Relaxed structures from a DFT study of S on As's site at the Ga core of the Lomer edge dislocation in GaAs (F-43m)

They can include metastable forms and reference structures, such as a clean host or a free molecule. Learned potentials proposed many of the starting structures, and made any amorphous part.

The defect in the dipole's cell (As279Ga280S, charge -1), relaxed in r2SCAN:
560
Lattice="19.9079 -20.1493 -2.0116 19.9108 20.1493 1.9971 0 0 16.0337" pbc="T T T"
Ga 19.949 -17.999 -0.01
As 22.046 -16.563 -0.011
As 18.087 -16.491 -0.007
Ga 24.439 -12.289 -0.011
Ga 20.453 -12.241 -0.007
Ga 16.548 -12.142 -0.007
Ga 12.633 -11.988 -0.005
As 26.512 -10.894 -0.012
As 18.535 -10.754 -0.008
As 22.464 -10.808 -0.008
As 10.615 -10.681 -0.005
As 14.636 -10.679 -0.005
Ga 8.628 -6.701 -0.006
Ga 12.594 -6.667 0.005
Ga 16.506 -6.568 -0.007
Ga 20.379 -6.475 -0.008
Ga 24.394 -6.466 -0.01
Ga 28.488 -6.393 -0.011
Ga 32.564 -6.393 -0.012
As 10.591 -5.357 -0.012
As 6.75 -5.215 -0.006
As 14.506 -5.228 -0.009
As 18.358 -5.037 -0.007
As 22.326 -5.026 -0.009
As 26.37 -4.979 -0.007
As 34.682 -4.978 -0.015
As 30.526 -4.876 -0.012
Ga 11.86 -1.261 0.001
Ga 9.422 -1.222 -0.025
Ga 5.543 -0.819 -0.015
Ga 15.68 -0.82 -0.009
Ga 1.537 -0.737 -0.002
Ga 19.693 -0.739 -0.008
Ga 23.735 -0.698 -0.006
Ga 37.317 -0.696 -0.017
Ga 27.793 -0.628 -0.011
Ga 33.256 -0.628 -0.012
As 19.554 -19.4 1.994
Ga 18.306 -15.082 1.998
Ga 22.261 -15.141 1.994
As 20.341 -13.66 1.997
As 24.35 -13.743 1.993
As 16.477 -13.518 1.997
Ga 18.538 -9.361 1.997
Ga 22.469 -9.363 1.996
Ga 26.508 -9.404 1.992
Ga 10.617 -9.345 2
Ga 14.629 -9.334 1.998
As 8.604 -8.031 2.001
As 12.62 -8.018 1.999
As 16.58 -7.934 1.998
As 20.477 -7.9 1.996
As 24.475 -7.928 1.995
As 28.508 -7.89 1.993
Ga 10.626 -4.051 2
Ga 6.866 -3.866 2.001
Ga 14.398 -3.88 1.999
Ga 18.161 -3.625 1.998
Ga 22.135 -3.594 1.995
Ga 26.234 -3.519 1.996
Ga 34.821 -3.518 1.989
Ga 30.527 -3.372 1.993
S 8.82 -2.561 2
As 12.43 -2.531 2
As 5.167 -2.203 2.002
As 16.1 -2.212 1.998
As 20.044 -2.144 1.996
As 24.061 -2.119 1.998
As 36.999 -2.118 1.988
As 28.22 -2.013 1.993
As 32.833 -2.014 1.992
Ga 8.194 1.928 2.001
Ga 13.04 1.917 1.999
Ga 4.057 2.104 2.003
Ga 17.175 2.103 1.997
Ga 21.191 2.148 1.998
Ga 25.105 2.213 1.994
Ga 35.946 2.214 1.991
Ga 28.789 2.668 1.996
Ga 32.26 2.668 1.989
As 10.614 3.11 2
As 6.245 3.469 2.002
As 14.986 3.467 1.998
As 19.095 3.585 1.999
As 23.053 3.656 1.995
As 26.766 3.927 1.995
As 34.284 3.927 1.99
As 30.525 4.268 1.992
Ga 8.604 7.719 2
Ga 12.63 7.717 2
Ga 16.705 7.861 2
Ga 20.689 7.91 1.996
Ga 24.59 8.003 1.996
Ga 28.509 8.161 1.993
As 10.617 9.238 2
As 14.63 9.254 2.001
As 18.678 9.343 1.997
As 22.608 9.399 1.997
As 26.501 9.464 1.993
Ga 24.645 13.596 2.006
Ga 16.749 13.684 1.999
Ga 20.764 13.675 1.998
As 18.819 15.125 1.998
As 22.786 15.115 1.995
Ga 19.95 -18 3.999
As 22.048 -16.565 3.997
As 18.088 -16.492 4.001
Ga 24.438 -12.289 3.998
Ga 20.453 -12.241 4.001
Ga 16.548 -12.142 4.001
Ga 12.633 -11.988 4.003
As 26.512 -10.894 3.996
As 18.535 -10.754 4.001
As 22.464 -10.809 4.001
As 10.615 -10.681 4.005
As 14.636 -10.679 4.002
Ga 8.628 -6.701 4.008
Ga 12.594 -6.666 3.994
Ga 16.506 -6.568 4.003
Ga 20.379 -6.476 4
Ga 24.395 -6.466 3.999
Ga 28.487 -6.393 3.998
Ga 32.564 -6.393 3.997
As 10.591 -5.357 4.012
As 6.75 -5.215 4.008
As 14.506 -5.228 4.007
As 18.359 -5.038 4.002
As 22.326 -5.026 3.999
As 26.37 -4.979 4.001
As 34.682 -4.978 3.993
As 30.526 -4.877 3.997
Ga 11.86 -1.261 3.999
Ga 9.422 -1.221 4.025
Ga 5.543 -0.819 4.018
Ga 15.68 -0.82 4.005
Ga 1.537 -0.738 4.01
Ga 19.693 -0.739 4.001
Ga 23.735 -0.698 4.002
Ga 37.317 -0.696 3.992
Ga 27.793 -0.628 3.997
Ga 33.257 -0.628 3.996
As 7.744 0.511 3.981
As 13.472 0.532 4.002
As 3.678 0.7 4.006
As 17.55 0.7 4
As 21.586 0.747 4.002
As 25.608 0.838 3.998
As 35.444 0.838 3.995
As 29.279 1.332 4
As 31.769 1.331 3.994
Ga 10.615 4.638 4.007
Ga 6.41 4.913 4.006
Ga 14.825 4.912 4.003
Ga 18.881 5.008 4.003
Ga 22.833 5.064 3.999
Ga 26.676 5.297 4
Ga 34.375 5.297 3.994
Ga 30.526 5.565 3.997
As 8.585 6.212 4.005
As 12.648 6.21 4.004
As 16.793 6.407 4.004
As 20.801 6.491 4
As 24.661 6.629 4
As 28.516 6.83 3.998
As 32.536 6.83 3.996
Ga 10.617 10.745 4.005
Ga 14.635 10.745 4.005
Ga 18.673 10.788 4.001
Ga 22.604 10.791 4.001
Ga 26.509 10.804 3.999
As 16.667 12.222 4.002
As 24.565 12.217 3.999
As 12.635 12.258 4.004
As 20.665 12.251 4.001
Ga 23.004 16.521 4
Ga 19.018 16.556 4.002
As 21.119 18.005 4.001
As 19.551 -19.399 6.003
Ga 18.307 -15.083 6.006
Ga 22.262 -15.142 6.001
As 20.341 -13.661 6.005
As 24.353 -13.749 5.998
As 16.477 -13.518 6.005
Ga 18.537 -9.36 6.005
Ga 22.469 -9.364 6.005
Ga 26.507 -9.405 6.001
Ga 10.618 -9.34 6.008
Ga 14.624 -9.328 6.002
As 8.605 -8.027 6.015
As 12.617 -8.008 6.001
As 16.58 -7.934 6.007
As 20.477 -7.901 6.005
As 24.475 -7.929 6.003
As 28.507 -7.891 6.002
Ga 10.612 -4.031 6.025
Ga 6.831 -3.858 6.019
Ga 14.395 -3.861 6.008
Ga 18.17 -3.624 6.006
Ga 22.14 -3.594 6.003
Ga 26.236 -3.519 6.005
Ga 34.813 -3.518 5.998
Ga 30.525 -3.373 6.001
As 8.786 -2.517 6.003
As 12.436 -2.519 6.014
As 5.11 -2.213 6.016
As 16.114 -2.212 6.008
As 20.052 -2.144 6.005
As 24.065 -2.119 6.006
As 36.984 -2.116 5.996
As 28.221 -2.013 6.001
As 32.827 -2.013 6.001
Ga 8.201 1.896 6.008
Ga 13.043 1.913 6.011
Ga 4.059 2.101 6.013
Ga 17.177 2.102 6.006
Ga 21.192 2.147 6.007
Ga 25.106 2.213 6.003
Ga 35.946 2.213 6
Ga 28.789 2.668 6.005
Ga 32.26 2.668 5.998
As 10.616 3.103 6.008
As 6.256 3.454 6.001
As 14.986 3.466 6.005
As 19.096 3.585 6.007
As 23.053 3.656 6.004
As 26.766 3.928 6.004
As 34.284 3.927 5.999
As 30.525 4.268 6.001
Ga 8.603 7.718 6.009
Ga 12.631 7.717 6.009
Ga 16.705 7.86 6.008
Ga 20.689 7.91 6.004
Ga 24.59 8.003 6.005
Ga 28.509 8.161 6.002
As 10.617 9.237 6.009
As 14.63 9.254 6.009
As 18.678 9.343 6.005
As 22.608 9.399 6.005
As 26.501 9.464 6.004
Ga 24.645 13.596 5.993
Ga 16.749 13.684 6.006
Ga 20.764 13.675 6.004
As 18.819 15.125 6.006
As 22.786 15.115 6.004
Ga 19.947 -17.998 8.008
As 22.045 -16.564 8.006
As 18.085 -16.49 8.011
Ga 24.442 -12.296 8.006
Ga 20.453 -12.242 8.01
Ga 16.546 -12.14 8.007
Ga 12.633 -11.985 8.012
As 26.512 -10.896 8.005
As 18.535 -10.753 8.009
As 22.467 -10.812 8.009
As 10.616 -10.678 8.013
As 14.635 -10.675 8.007
Ga 8.629 -6.68 8.015
Ga 12.602 -6.676 8.012
Ga 16.505 -6.562 8.01
Ga 20.38 -6.475 8.009
Ga 24.395 -6.466 8.007
Ga 28.487 -6.393 8.006
Ga 32.563 -6.394 8.005
As 10.613 -5.37 8.018
As 6.726 -5.225 8.016
As 14.505 -5.223 8.012
As 18.362 -5.038 8.01
As 22.328 -5.027 8.008
As 26.37 -4.979 8.009
As 34.679 -4.978 8.002
As 30.525 -4.876 8.005
Ga 9.403 -1.224 8.015
Ga 11.837 -1.231 8.018
Ga 5.546 -0.817 8.019
Ga 15.686 -0.819 8.013
Ga 1.533 -0.737 8.018
Ga 19.697 -0.738 8.009
Ga 23.737 -0.698 8.011
Ga 37.314 -0.696 8.001
Ga 27.794 -0.628 8.006
Ga 33.254 -0.628 8.005
As 7.747 0.529 8.016
As 13.485 0.531 8.012
As 3.676 0.7 8.017
As 17.556 0.7 8.009
As 21.589 0.748 8.011
As 25.61 0.838 8.007
As 35.441 0.839 8.004
As 29.279 1.332 8.009
As 31.769 1.332 8.003
Ga 10.616 4.634 8.014
Ga 6.414 4.903 8.01
Ga 14.826 4.91 8.011
Ga 18.882 5.008 8.012
Ga 22.834 5.065 8.008
Ga 26.676 5.298 8.008
Ga 34.375 5.298 8.003
Ga 30.526 5.566 8.006
As 8.585 6.209 8.012
As 12.649 6.209 8.011
As 16.793 6.406 8.012
As 20.802 6.491 8.008
As 24.662 6.629 8.009
As 28.516 6.83 8.007
As 32.536 6.831 8.005
Ga 10.617 10.744 8.013
Ga 14.635 10.744 8.013
Ga 18.674 10.788 8.009
Ga 22.61 10.798 8.005
Ga 26.509 10.81 8.007
As 16.668 12.222 8.01
As 24.57 12.227 8.001
As 12.635 12.258 8.013
As 20.666 12.252 8.009
Ga 22.967 16.526 8.012
Ga 19 16.556 8.011
As 21.086 18.007 8.01
As 19.551 -19.399 10.011
Ga 18.305 -15.08 10.015
Ga 22.262 -15.142 10.011
As 20.341 -13.661 10.014
As 24.353 -13.749 10.013
As 16.475 -13.514 10.014
Ga 18.537 -9.359 10.013
Ga 22.47 -9.364 10.012
Ga 26.507 -9.404 10.009
Ga 10.616 -9.336 10.017
Ga 14.63 -9.335 10.015
As 8.604 -8.022 10.018
As 12.624 -8.018 10.016
As 16.58 -7.932 10.015
As 20.478 -7.901 10.013
As 24.475 -7.929 10.011
As 28.507 -7.891 10.009
Ga 10.616 -4.029 10.017
Ga 6.841 -3.857 10.018
Ga 14.394 -3.86 10.016
Ga 18.171 -3.624 10.014
Ga 22.141 -3.594 10.012
Ga 26.236 -3.519 10.013
Ga 34.812 -3.518 10.006
Ga 30.525 -3.373 10.01
As 8.793 -2.512 10.017
As 12.44 -2.516 10.017
As 5.114 -2.214 10.018
As 16.117 -2.213 10.015
As 20.054 -2.144 10.013
As 24.066 -2.119 10.015
As 36.984 -2.117 10.004
As 28.221 -2.013 10.01
As 32.826 -2.013 10.009
Ga 8.192 1.918 10.018
Ga 13.049 1.914 10.016
Ga 4.056 2.103 10.02
Ga 17.179 2.103 10.014
Ga 21.193 2.148 10.015
Ga 25.107 2.213 10.011
Ga 35.945 2.214 10.008
Ga 28.789 2.669 10.013
Ga 32.26 2.669 10.007
As 10.617 3.104 10.017
As 6.246 3.465 10.019
As 14.99 3.468 10.015
As 19.098 3.586 10.017
As 23.054 3.657 10.012
As 26.766 3.928 10.013
As 34.283 3.928 10.007
As 30.525 4.268 10.01
Ga 8.603 7.715 10.017
Ga 12.63 7.715 10.017
Ga 16.705 7.86 10.016
Ga 20.691 7.913 10.011
Ga 24.591 8.005 10.013
Ga 28.51 8.165 10.01
As 10.617 9.236 10.017
As 14.63 9.253 10.017
As 18.678 9.343 10.013
As 22.609 9.403 10.01
As 26.501 9.468 10.012
Ga 24.637 13.588 10.012
Ga 16.746 13.684 10.015
Ga 20.76 13.675 10.014
As 18.813 15.124 10.015
As 22.779 15.112 10.014
Ga 19.95 -18 12.015
As 22.048 -16.565 12.015
As 18.087 -16.491 12.018
Ga 24.438 -12.289 12.014
Ga 20.452 -12.24 12.018
Ga 16.545 -12.139 12.02
Ga 12.632 -11.985 12.02
As 26.511 -10.894 12.013
As 18.534 -10.753 12.017
As 22.464 -10.808 12.017
As 10.616 -10.678 12.02
As 14.635 -10.675 12.023
Ga 8.629 -6.679 12.02
Ga 12.602 -6.676 12.02
Ga 16.505 -6.562 12.019
Ga 20.381 -6.476 12.017
Ga 24.395 -6.466 12.015
Ga 28.487 -6.393 12.014
Ga 32.563 -6.393 12.013
As 10.613 -5.37 12.016
As 6.726 -5.225 12.019
As 14.505 -5.223 12.02
As 18.362 -5.038 12.018
As 22.328 -5.027 12.016
As 26.37 -4.979 12.018
As 34.679 -4.978 12.01
As 30.525 -4.876 12.014
Ga 9.403 -1.224 12.02
Ga 11.838 -1.231 12.016
Ga 5.546 -0.817 12.018
Ga 15.686 -0.819 12.017
Ga 1.533 -0.737 12.024
Ga 19.697 -0.739 12.017
Ga 23.737 -0.698 12.019
Ga 37.314 -0.696 12.009
Ga 27.794 -0.629 12.014
Ga 33.254 -0.628 12.014
As 7.747 0.529 12.02
As 13.485 0.531 12.02
As 3.676 0.7 12.024
As 17.556 0.7 12.017
As 21.589 0.748 12.02
As 25.61 0.838 12.015
As 35.441 0.839 12.013
As 29.279 1.332 12.017
As 31.769 1.332 12.011
Ga 10.616 4.634 12.02
Ga 6.414 4.903 12.027
Ga 14.827 4.911 12.02
Ga 18.883 5.01 12.02
Ga 22.834 5.066 12.016
Ga 26.677 5.3 12.017
Ga 34.375 5.299 12.012
Ga 30.526 5.567 12.014
As 8.585 6.209 12.023
As 12.649 6.209 12.021
As 16.794 6.407 12.022
As 20.803 6.494 12.017
As 24.662 6.631 12.017
As 28.516 6.833 12.015
As 32.536 6.832 12.013
Ga 10.617 10.744 12.021
Ga 14.634 10.744 12.021
Ga 18.672 10.788 12.018
Ga 22.605 10.792 12.017
Ga 26.509 10.812 12.016
As 16.666 12.221 12.019
As 24.561 12.218 12.016
As 12.634 12.258 12.021
As 20.663 12.25 12.018
Ga 22.97 16.527 12.017
Ga 18.999 16.556 12.019
As 21.087 18.006 12.018
As 19.554 -19.4 14.02
Ga 18.306 -15.082 14.023
Ga 22.261 -15.14 14.018
As 20.34 -13.66 14.022
As 24.35 -13.743 14.018
As 16.477 -13.518 14.022
Ga 18.537 -9.36 14.022
Ga 22.469 -9.362 14.021
Ga 26.507 -9.404 14.017
Ga 10.618 -9.34 14.025
Ga 14.624 -9.328 14.028
As 8.605 -8.027 14.02
As 12.617 -8.008 14.031
As 16.579 -7.934 14.022
As 20.476 -7.9 14.022
As 24.475 -7.928 14.02
As 28.507 -7.891 14.018
Ga 10.613 -4.031 14.009
Ga 6.831 -3.858 14.016
Ga 14.395 -3.862 14.023
Ga 18.17 -3.625 14.022
Ga 22.14 -3.594 14.02
Ga 26.236 -3.519 14.022
Ga 34.813 -3.518 14.015
Ga 30.525 -3.373 14.018
As 8.786 -2.517 14.031
As 12.437 -2.519 14.02
As 5.11 -2.213 14.021
As 16.115 -2.212 14.022
As 20.052 -2.144 14.021
As 24.065 -2.119 14.023
As 36.984 -2.116 14.013
As 28.221 -2.013 14.019
As 32.827 -2.013 14.018
Ga 8.201 1.896 14.028
Ga 13.043 1.913 14.02
Ga 4.059 2.101 14.028
Ga 17.177 2.103 14.021
Ga 21.192 2.148 14.023
Ga 25.106 2.214 14.019
Ga 35.946 2.214 14.017
Ga 28.789 2.669 14.021
Ga 32.26 2.668 14.015
As 10.616 3.103 14.026
As 6.256 3.454 14.036
As 14.987 3.466 14.025
As 19.096 3.586 14.025
As 23.053 3.657 14.02
As 26.766 3.928 14.02
As 34.284 3.927 14.016
As 30.525 4.268 14.018
Ga 8.603 7.718 14.025
Ga 12.631 7.717 14.025
Ga 16.705 7.861 14.025
Ga 20.691 7.913 14.023
Ga 24.591 8.005 14.022
Ga 28.51 8.165 14.02
As 10.617 9.237 14.025
As 14.631 9.254 14.026
As 18.678 9.344 14.022
As 22.609 9.403 14.025
As 26.501 9.468 14.019
Ga 24.637 13.588 14.02
Ga 16.746 13.684 14.024
Ga 20.76 13.675 14.021
As 18.813 15.124 14.023
As 22.779 15.112 14.019
As 13.472 0.532 16.03
As 3.677 0.7 16.034
As 17.55 0.7 16.026
As 21.586 0.747 16.028
As 25.608 0.838 16.023
As 35.444 0.838 16.021
As 29.279 1.332 16.025
As 31.77 1.331 16.019
Ga 10.615 4.638 16.027
Ga 6.41 4.913 16.03
Ga 14.825 4.912 16.027
Ga 18.881 5.009 16.028
Ga 22.833 5.065 16.025
Ga 26.676 5.298 16.025
Ga 34.375 5.298 16.02
Ga 30.526 5.566 16.022
As 8.585 6.212 16.03
As 12.648 6.21 16.029
As 16.793 6.407 16.029
As 20.801 6.491 16.025
As 24.661 6.63 16.025
As 28.516 6.83 16.022
As 32.536 6.831 16.021
Ga 10.617 10.745 16.029
Ga 14.635 10.745 16.03
Ga 18.674 10.789 16.027
Ga 22.61 10.798 16.03
Ga 26.509 10.81 16.024
As 16.668 12.222 16.028
As 24.57 12.227 16.031
As 12.635 12.259 16.029
As 20.667 12.252 16.027
Ga 22.967 16.526 16.021
Ga 19 16.556 16.027
As 21.086 18.007 16.026
As 7.743 0.51 16.054
